Relaxed structures: Cmc21 K2S3(100) on F-43m InP(110)

1 cell of K2S3(100) on 3 of InP(110), with [001] along [1-1-2]; the film is strained by +3.3% and −1.9% in the plane and −0.7% along its normal. The learned potential PET-MAD placed the film on the substrate, for up to three pairs of terminations. DFT then relaxed up to 6 Å on each side of the interface, with the rest of the substrate held and the rest of the film rigid, and the same atoms of each slab alone.

The interface (33 In, 20 K, 33 P and 30 S atoms), relaxed in r2SCAN+rVV10:
116
Lattice="4.162 5.886 0 -8.3241 5.886 0 0 0 53.76" pbc="T T F"
P -2.083 4.235 6.719
P 2.079 4.235 6.719
P -2.083 10.121 6.719
In -4.165 5.468 7.38
In -0.003 5.468 7.38
In -4.165 11.354 7.38
In -2.078 2.93 8.939
In -6.24 8.816 8.939
In -2.078 8.816 8.939
P 0.002 1.466 9.039
P -4.16 7.352 9.039
P 0.002 7.352 9.039
P -2.08 4.383 11.073
P 2.082 4.383 11.073
In -4.16 5.865 11.133
In 0.002 5.865 11.133
P -2.08 10.269 11.073
In -4.16 11.752 11.133
P 0 1.472 13.179
In -2.081 2.943 13.179
In 2.081 2.943 13.179
P -4.162 7.357 13.179
P 0 7.357 13.179
In -2.081 8.829 13.179
In 0 0 15.26
P -6.243 4.414 15.26
P -2.081 4.415 15.26
P 2.081 4.415 15.26
In -4.162 5.886 15.26
In 0 5.886 15.26
P 0 1.472 17.341
In -2.081 2.943 17.341
In 2.081 2.943 17.341
P -4.162 7.357 17.341
P 0 7.357 17.341
In -2.081 8.829 17.341
In 0 0 19.422
P -6.243 4.414 19.422
P -2.081 4.415 19.422
P 2.081 4.415 19.422
In -4.162 5.886 19.422
In 0 5.886 19.422
P 0 1.472 21.503
In -2.081 2.943 21.503
In 2.081 2.943 21.503
P -4.162 7.357 21.503
P 0 7.357 21.503
In -2.081 8.829 21.503
P -2.09 4.446 23.535
In -4.154 11.741 23.546
P 2.072 4.4 23.617
In -4.19 5.891 23.566
In 0.006 5.903 23.616
P -2.078 10.262 23.61
P -0.004 1.5 25.606
In -2.1 2.95 25.577
P -4.176 7.364 25.636
In -2.081 8.82 25.74
In 2.077 2.978 25.763
P -0.005 7.333 25.754
In -4.193 11.428 27.285
In -4.233 5.667 27.514
P -2.009 4.377 27.669
In 0.251 5.922 27.906
P -2.132 10.161 27.907
P 2.131 4.229 28.001
S -2.376 2.698 28.904
S -4.109 7.123 29.622
S 0.548 5.869 30.634
K -1.632 8.7 30.666
K -0.763 1.08 30.994
S -5.209 6.024 31.045
K -2.307 4.737 31.117
K -5.859 9.137 31.132
S 0.461 7.226 32.266
S -4.267 6.492 32.829
S -3.572 10.481 32.901
S -0.131 3.477 32.966
K 1.97 5.464 34.528
S -1.167 2.74 34.624
K -5.047 3.903 34.604
K -1.586 5.915 34.591
K -6.738 7.175 34.646
S -4.007 9.263 34.558
S -0.118 3.508 36.264
S -3.715 10.45 36.263
S -4.279 6.453 36.538
S 0.454 7.508 36.541
K -0.881 1.003 38.207
K -2.581 4.236 38.208
S -5.325 5.758 38.206
S 0.146 6.286 38.207
K -2.207 8.385 38.208
K -5.813 8.898 38.207
S -4.28 6.451 39.876
S 0.447 7.507 39.875
S -0.117 3.51 40.15
S -3.708 10.451 40.153
S -1.148 2.81 41.834
K -5.052 3.936 41.826
K 1.958 5.466 41.785
K -1.66 5.952 41.828
K -6.718 7.182 41.783
S -4.022 9.253 41.841
S -0.143 3.569 43.512
S -3.643 10.462 43.515
S -4.283 6.455 43.719
S 0.456 7.516 43.715
K -0.863 1.022 45.214
K -5.805 8.937 45.209
S -5.35 5.93 45.447
S 0.311 6.339 45.447
K -2.583 4.505 45.661
K -1.954 8.472 45.665
S -4.414 6.846 47.037
S 0.866 7.529 47.037

The strained slab of Cmc21 K2S3(100) alone (20 K and 30 S atoms), relaxed in r2SCAN+rVV10:
50
Lattice="4.162 5.886 0 -8.3241 5.886 0 0 0 30.72" pbc="T T F"
S -4.438 6.824 6.547
S 0.846 7.521 6.548
K -2.6 4.486 7.897
K -1.984 8.457 7.891
S -5.366 5.916 8.15
S 0.3 6.337 8.147
K -0.855 1.023 8.349
K -5.811 8.936 8.366
S -4.273 6.456 9.867
S 0.439 7.543 9.868
S -0.14 3.57 10.071
S -3.651 10.471 10.072
S -1.161 2.789 11.738
K -5.073 3.929 11.734
K -1.67 5.939 11.733
S -4.054 9.243 11.733
K 1.936 5.463 11.778
K -6.729 7.171 11.785
S -0.131 3.506 13.417
S -3.727 10.448 13.417
S -4.291 6.451 13.692
S 0.441 7.506 13.695
K -0.894 1.001 15.36
K -2.594 4.234 15.361
S -5.338 5.756 15.36
S 0.134 6.284 15.361
K -2.22 8.383 15.361
K -5.826 8.896 15.36
S -4.293 6.449 17.029
S 0.435 7.505 17.029
S -0.129 3.508 17.304
S -3.721 10.449 17.307
K 1.945 5.464 18.938
K -6.73 7.18 18.936
S -1.16 2.808 18.987
K -5.064 3.934 18.979
K -1.673 5.95 18.981
S -4.035 9.251 18.995
S -0.156 3.567 20.666
S -3.655 10.46 20.669
S -4.295 6.453 20.872
S 0.444 7.514 20.869
K -0.875 1.02 22.367
K -5.818 8.935 22.362
S -5.363 5.928 22.6
S 0.299 6.337 22.6
K -2.596 4.503 22.814
K -1.966 8.47 22.819
S -4.427 6.844 24.19
S 0.854 7.527 24.191
